Relaxed structures: amorphous Ta92Sc8 oxide

A learned potential made each cell by melting and quenching, and DFT then relaxed it at 0 K.

A cell of the glass, with its volume free (O73Sc2Ta28), relaxed in r2SCAN+rVV10:
103
Lattice="11.5316 0 0 0 11.5316 0 0 0 11.5316" pbc="T T T"
O 8.942 4.336 0.019
O 6.492 5.541 0.037
O 7.365 1.925 0.3
O 0.373 8.457 0.278
O 6.695 10.715 0.262
Ta 5.876 8.892 0.363
O 4.704 7.302 0.519
O 2.008 1.794 0.581
O 0.855 5.529 0.954
O 9.054 9.844 1.243
Ta 3.449 2.84 1.36
O 4.674 1.311 1.495
O 9.815 2.362 1.462
O 2.606 8.719 1.61
Ta 6.528 1.007 1.674
Ta 0.769 8.894 2.133
O 5.416 9.116 2.152
O 4.882 3.836 2.362
Ta 4.043 7.711 2.403
O 2.194 3.599 2.566
Ta 1.164 5.221 2.82
O 3.172 5.954 2.766
O 7.156 11.108 2.775
O 7.126 2.24 2.945
O 0.739 7.223 2.886
O 11.104 4.225 3.128
Ta 8.921 10.413 3.112
O 1.368 10.533 3.106
Ta 10.301 2.451 3.238
O 10.667 9.346 3.231
O 9.641 0.53 3.343
O 5.471 6.716 3.333
O 0.376 1.656 3.791
Ta 4.759 5.01 3.753
O 3.265 8.392 4.064
O 2.94 1.209 4.459
O 6.5 4.511 4.491
Ta 1.32 0.154 4.585
O 9.099 2.855 4.667
O 1.455 5.413 4.746
O 8.627 9.674 4.836
Ta 7.188 2.844 4.853
O 5.775 1.551 4.956
O 3.813 3.987 5.076
Sc 10.478 9.142 5.386
O 11.142 7.314 5.538
O 4.642 10.283 5.627
O 11.158 11.151 5.637
O 1.995 10.191 5.745
Ta 3.298 8.868 5.841
Ta 2.907 2.502 5.919
O 4.517 7.103 5.927
Ta 5.392 0.289 6.339
Ta 0.766 6.144 6.3
O 1.371 1.204 6.413
O 7.166 11.363 6.449
O 7.153 3.002 6.792
O 1.76 3.709 6.811
O 1.956 7.726 6.813
O 4.172 1.784 7.016
O 11.021 5.032 7.12
O 6.575 5.632 7.236
O 6.833 8.551 7.184
O 9.719 9.046 7.24
Ta 11.135 0.617 7.359
Ta 5.598 7.171 7.398
Ta 8.163 10 7.446
O 9.4 0.083 7.628
O 10.896 2.449 7.747
O 3.993 8.819 7.842
O 1.773 5.711 8.122
O 5.121 11.302 8.205
Ta 0.552 3.853 8.316
Ta 7.17 4.085 8.399
Ta 2.525 7.339 8.833
O 0.35 11.286 8.885
O 4.473 6.66 8.961
O 8.133 5.651 9.241
O 7.629 10.073 9.226
Ta 3.833 10.408 9.2
O 1.622 2.562 9.286
O 5.642 4.074 9.338
O 2.151 9.304 9.322
O 8.377 2.955 9.404
O 0.447 7.665 9.367
O 2.86 0.267 9.903
O 11.519 4.843 9.891
O 10.012 9.415 10.064
Ta 0.31 9.596 10.13
O 2.4 6.587 10.548
Ta 1.179 1.196 10.575
O 4.675 9.54 10.566
O 10.991 2.033 10.653
Sc 4.701 5.477 10.731
O 9.068 0.429 10.818
Ta 0.258 6.388 10.916
Ta 8.215 5.988 11.042
Ta 8.517 10.257 10.983
Ta 9.135 2.441 11.117
O 7.472 8.073 11.298
O 10.002 6.753 11.359
O 0.667 10.963 11.397
O 3.672 3.945 11.479

A cell of the glass, with its volume free (O73Sc2Ta28), relaxed in r2SCAN+rVV10:
103
Lattice="11.305 0 0 0 11.305 0 0 0 11.305" pbc="T T T"
O 2.151 5.16 0.1
O 7.361 7.826 0.14
O 4.307 7.225 0.192
O 2.266 10.43 0.232
O 10.273 7.536 0.394
Ta 0.532 4.195 0.621
Ta 2.96 8.654 0.614
Ta 8.732 2.405 0.775
O 4.6 4.126 0.825
O 3.836 1.308 0.974
O 1.538 2.741 1.268
O 6.87 10.209 1.262
O 10.272 3.179 1.423
O 1.466 7.901 1.446
O 7.229 1.826 1.844
O 0.066 5.563 1.803
Ta 7.417 7.009 1.909
O 9.36 0.624 1.979
O 6.654 5.333 2.005
Ta 11.05 7.406 2.193
Ta 2.622 1.698 2.379
O 3.809 8.645 2.39
Ta 7.443 0.058 2.566
O 3.764 6.003 2.573
Ta 4.896 4.486 2.681
O 9.1 7.13 2.663
O 10.966 9.373 2.661
O 0.884 0.793 2.879
O 6.301 7.912 3.023
O 3.394 0.074 3.222
O 3.43 3.164 3.184
Ta 10.631 11.092 3.194
O 5.909 3.174 3.723
Ta 4.438 7.477 3.742
O 8.606 10.514 3.824
O 6.087 0.344 3.939
O 0.258 6.885 4.019
O 5.43 5.728 4.287
O 2.923 7.156 4.861
O 4.763 9.105 4.925
Ta 3.855 10.796 4.902
Ta 6.116 1.952 5.088
O 10.714 11.225 5.082
O 7.891 6.494 5.403
O 4.263 1.329 5.508
O 7.945 1.376 5.481
Ta 1.294 6.476 5.525
O 2.178 10.348 5.465
O 9.981 8.883 5.624
O 1.942 4.68 5.655
O 7.18 3.676 5.863
Sc 8.69 10.721 5.945
Ta 6.343 5.469 6.08
Ta 9.27 7.353 6.362
O 1.028 8.224 6.447
O 10.682 6.094 6.531
O 5.455 7.121 6.481
O 7.247 9.402 6.492
Ta 0.427 10.153 6.523
O 4.642 4.516 6.563
O 4.832 10.687 6.899
O 0.987 0.689 6.97
O 6.047 1.899 7.116
Ta 5.565 8.844 7.165
Ta 8.076 2.591 7.307
Ta 2.947 4.425 7.359
O 2.009 6.209 7.531
O 10.079 10.483 7.527
O 9.59 3.597 7.616
O 3.255 2.48 7.698
O 3.624 8.557 7.73
Ta 4.509 1.029 7.849
O 7.148 5.509 7.812
O 8.403 0.801 7.864
O 1.129 3.545 8.027
O 8.954 7.875 8.103
O 1.059 9.729 8.323
Sc 10.937 4.894 8.407
Ta 1.971 8.072 8.353
Ta 1.367 1.659 8.529
O 2.886 0.17 8.681
O 7.231 3.119 8.912
O 6.029 8.608 8.981
O 3.583 4.948 9.112
O 0.147 7.021 9.078
O 11.071 1.001 9.276
Ta 9.454 11.244 9.289
O 5.077 0.96 9.627
Ta 7.437 4.864 9.643
O 9.058 5.904 9.728
Ta 9.927 7.663 9.868
O 7.603 10.521 9.906
O 10.018 9.588 10.021
O 11.084 4.18 10.25
O 2.365 8.007 10.178
O 2.186 1.815 10.294
O 5.896 5.539 10.309
O 8.985 1.289 10.637
Ta 3.426 0.395 10.663
Ta 6.441 9.381 10.713
Ta 3.958 5.46 10.919
O 4.621 9.941 11.001
O 7.996 3.909 11.268

A cell of the glass, with its volume free (O73Sc2Ta28), relaxed in r2SCAN+rVV10:
103
Lattice="11.4096 0 0 0 11.4096 0 0 0 11.4096" pbc="T T T"
O 9.066 1.363 0.004
O 3.694 1.246 0.127
Ta 3.524 5.631 0.089
O 4.468 9.8 0.334
O 1.554 5.367 0.457
O 5.383 4.42 0.728
Ta 7.564 0.503 0.833
Ta 11.075 6.292 0.789
Ta 4.674 2.513 0.985
O 3.05 3.631 0.952
O 8.357 3.938 1.046
O 9.489 7.084 1.42
O 7.048 8.457 1.422
O 1.896 10.956 1.382
O 10.701 9.394 1.542
Ta 1.152 3.763 1.606
O 10.608 2.999 1.729
O 5.867 1.028 1.827
O 8.454 10.654 1.866
O 3.562 6.092 2.034
Ta 8.839 8.78 2.04
O 0.186 5.25 2.382
O 1.543 7.955 2.434
Ta 0.903 9.778 2.38
O 8.066 1.62 2.637
O 4.557 2.709 2.902
Ta 8.986 3.32 2.997
O 1.924 3.338 3.31
Ta 2.987 7.16 3.448
O 8.651 5.107 3.678
O 4.472 8.298 3.651
Ta 6.239 1.594 3.785
O 7.039 3.397 3.793
O 8.877 8.585 3.839
O 2.604 10.199 3.823
O 0.13 10.529 3.918
O 5.503 11.14 4.014
O 10.181 2.864 4.275
Ta 3.713 3.724 4.419
O 2.926 5.569 4.54
Ta 4.334 9.928 4.71
O 5.272 4.817 4.873
Ta 7.181 5.083 4.952
O 7.418 1.169 5.241
O 4.907 2.167 5.161
O 7.323 6.951 5.216
O 2.158 7.843 5.181
Sc 0.412 3.278 5.34
Ta 1.443 11.032 5.278
O 0.938 1.327 5.451
O 0.583 5.27 5.652
Ta 8.295 8.568 5.742
O 7.333 10.109 5.808
O 2.724 3.167 5.865
O 3.328 11.208 6.011
O 4.89 9.126 6.31
O 10.025 9.066 6.269
Ta 1.819 6.379 6.356
O 7.896 4.3 6.451
O 0.839 10.116 6.734
O 10.562 3.375 6.893
Ta 7.384 0.392 6.962
Sc 3.879 1.751 6.979
O 3.228 5.533 7.352
O 5.595 0.184 7.5
O 5.895 6.28 7.648
O 8.013 8.037 7.575
O 5.05 3.251 7.692
O 8.049 2.005 7.752
O 0.871 7.021 7.833
Ta 10.592 10.225 7.764
Ta 9.095 3.598 7.931
O 8.752 10.84 7.899
Ta 4.408 9.794 8.095
O 11.209 0.597 8.185
O 2.877 8.748 8.215
O 2.31 2.122 8.289
Ta 4.714 4.905 8.343
O 8.919 5.501 8.491
Ta 7.465 6.675 8.709
O 11.171 9.175 9.104
Ta 0.839 1.727 9.294
O 10.583 2.88 9.314
O 5.537 8.954 9.263
O 3.69 11.109 9.273
Ta 1.444 7.975 9.454
O 6.41 5.107 9.682
O 8.418 3.475 9.94
O 3.916 4.451 10.006
O 2.697 6.707 10.119
O 7.436 7.586 10.337
O 1.345 0.375 10.388
O 2.052 9.29 10.67
O 0.226 7.414 10.855
Ta 7 4.006 11.124
O 6.913 10.582 11.149
Ta 2.983 10.866 11.087
O 6.324 2.248 11.178
O 0.618 2.763 11.234
Ta 10.003 3.043 11.198
O 10.326 4.985 11.17
Ta 5.955 8.651 11.253
O 4.901 7.063 11.404

A cell of the glass, with its volume free (O73Sc2Ta28), relaxed in r2SCAN+rVV10:
103
Lattice="11.3136 0 0 0 11.3136 0 0 0 11.3136" pbc="T T T"
O 4.418 3.469 0.444
O 5.391 9.706 0.507
O 0.182 11.126 0.519
O 9.418 5.429 0.631
O 9.384 8.7 0.724
Ta 9.502 10.866 0.678
Ta 9.344 3.596 0.83
O -0.001 3.086 0.888
Ta 10.64 7.174 1.014
O 7.514 3.044 1.129
Ta 5.385 7.598 1.152
O 2.708 10.904 1.317
O 5.179 5.786 1.379
O 9.368 1.309 1.543
O 0.678 8.309 1.452
O 5.479 0.731 1.573
O 7.082 7.91 1.769
Ta 7.331 1.293 1.897
O 7.823 10.585 1.86
O 0.438 5.712 1.998
Ta 4.439 10.498 2.025
Ta 4.153 4.273 2.137
O 2.417 3.516 2.18
O 4.181 8.501 2.241
Sc 0.88 10.145 2.273
Ta 0.581 3.921 2.427
O 10.131 10.087 2.598
Ta 8.557 8.864 2.694
O 9.881 3.899 2.787
O 9.512 7.169 2.848
O 0.887 0.769 3.103
O 3.449 5.741 3.217
O 5.064 3.297 3.353
O 7.181 1.785 3.632
O 7.38 4.666 3.75
O 1.871 9.362 3.77
O 5.106 10.478 3.81
Sc 9.115 5.394 3.897
O 7.568 9.075 4.219
O 0.669 3.312 4.359
Ta 0.702 1.182 4.825
Ta 6.447 3.372 4.805
O 1.605 6.949 4.866
O 5.005 7.276 4.865
Ta 3.33 6.287 4.985
O 10.165 1.448 5.154
O 10.561 8.195 5.373
Ta 1.108 8.877 5.36
Ta 6.263 10.116 5.382
O 2.492 1.482 5.505
O 2.775 4.537 5.516
O 10.501 5.432 5.517
O 0.648 10.749 5.612
O 7.671 11.29 5.641
O 5.177 2.226 5.815
O 5.857 4.895 5.847
O 7.931 2.917 5.914
O 8.046 6.543 5.867
Ta 0.912 4.524 5.977
Ta 6.091 6.728 6.381
O 2.659 8.811 6.442
Ta 8.814 1.341 6.479
O 6.428 8.655 6.538
O 5.031 11.003 6.541
Ta 9.685 7.073 6.616
Ta 3.874 1.219 6.721
O 4.015 6.425 6.984
O 0.72 3.214 7.245
O 1.315 5.874 7.251
O 9.945 11.127 7.362
O 0.492 8.588 7.68
O 9.752 2.387 7.806
O 9.147 8.463 7.821
O 2.707 11.126 7.774
O 7.521 1.036 7.965
O 10.247 6.087 8.143
O 3.692 2.411 8.16
O 6.107 6.551 8.309
Ta 2.332 9.384 8.28
O 4.271 8.722 8.402
Ta 10.335 9.8 8.499
Ta 4.263 6.556 8.87
Ta 0.653 6.25 9.013
Ta 11.036 2.874 9.05
O 2.377 7.257 9.208
O 6.813 10.004 9.392
O 0.817 10.18 9.409
O 4.006 4.797 9.481
O 4.924 0.255 9.649
Ta 6.819 0.699 9.581
O 0.746 4.499 9.625
O 0.563 1.371 9.655
O 6.046 2.498 9.824
Ta 5.054 9.651 9.883
Ta 4.233 2.883 9.969
O 9.602 10.415 10.105
O 3.028 9.989 10.209
O 9.616 3.151 10.289
O 11.131 7.155 10.479
O 4.961 7.592 10.536
Ta 1.754 0.115 10.713
O 2.893 1.611 10.661
O 7.878 0.598 11.115
